Relaxed surfaces of Sc4Ge2C (I4/mmm)

Miller indices refer to the conventional cell with roughly a = 4.3 Å, c = 14.2 Å. A slab's termination, or an adsorbate's site, needn't be the most stable one. Unless it was free, the lattice is the bulk crystal's, which may come from another functional.

A (116) slab (12 C, 24 Ge and 48 Sc atoms), relaxed in r2SCAN:
84
Lattice="11.6016 0 0 0 12.2443 0 0 0 26.1238" pbc="T T F"
Sc 7.437 3.015 7.735
Sc 7.437 9.229 7.735
C 0.203 0 7.788
Ge 7.809 0 7.787
Ge 7.868 6.122 7.778
Sc 10.504 1.509 8.172
Sc 10.504 10.735 8.172
Sc 10.317 4.628 8.316
Sc 10.317 7.616 8.316
C 9.128 3.085 9.124
Ge 0.987 3.34 9.115
Ge 0.987 8.905 9.115
C 9.128 9.16 9.124
Sc 5.462 0 9.444
Sc 5.436 6.122 9.438
Sc 1.272 0 9.472
Ge 5.519 3.054 9.673
Sc 1.203 6.122 9.728
Ge 5.519 9.19 9.673
Sc 8.045 1.506 10.249
Sc 8.045 10.738 10.249
Sc 7.967 4.57 10.272
Sc 7.967 7.675 10.272
Ge 10.359 0 10.877
Ge 10.316 6.122 10.854
Sc 2.959 3.052 11.098
Sc 10.629 3.057 11.101
Sc 2.959 9.193 11.098
Sc 10.629 9.187 11.101
C 6.805 0 11.233
C 6.771 6.122 11.214
Ge 3.21 0 11.46
Ge 3.2 6.122 11.491
Sc 5.592 1.539 12.177
Sc 5.571 4.575 12.173
Sc 5.571 7.669 12.173
Sc 5.592 10.705 12.177
Ge 8.026 3.071 12.74
Ge 8.026 9.174 12.74
Sc 8.242 0 13.032
Sc 8.232 6.122 12.987
Sc 0.423 0 13.091
C 4.333 3.056 13.062
Sc 0.433 6.122 13.137
C 4.333 9.188 13.062
Ge 0.639 3.071 13.384
Ge 0.639 9.174 13.384
Sc 3.073 1.539 13.947
Sc 3.073 10.705 13.947
Sc 3.095 4.575 13.95
Sc 3.095 7.669 13.95
Ge 5.465 6.122 14.633
Ge 5.455 0 14.663
C 1.86 0 14.891
C 1.895 6.122 14.91
Sc 5.707 3.052 15.026
Sc 9.637 3.057 15.023
Sc 5.707 9.193 15.026
Sc 9.637 9.187 15.023
Ge 9.908 0 15.247
Ge 9.951 6.122 15.27
Sc 0.62 1.506 15.874
Sc 0.698 4.57 15.851
Sc 0.698 7.675 15.851
Sc 0.62 10.738 15.874
Sc 7.462 6.122 16.396
Ge 3.146 3.054 16.451
Ge 3.146 9.19 16.451
Sc 3.204 0 16.68
Sc 7.394 0 16.652
Sc 3.229 6.122 16.686
C 11.139 3.085 17
Ge 7.679 3.34 17.008
Ge 7.679 8.905 17.008
C 11.139 9.16 17
Sc 9.95 4.628 17.808
Sc 9.95 7.616 17.808
Sc 9.763 1.509 17.952
Sc 9.763 10.735 17.952
Ge 0.857 0 18.336
C 8.462 0 18.336
Ge 0.797 6.122 18.346
Sc 1.228 3.015 18.389
Sc 1.228 9.229 18.389
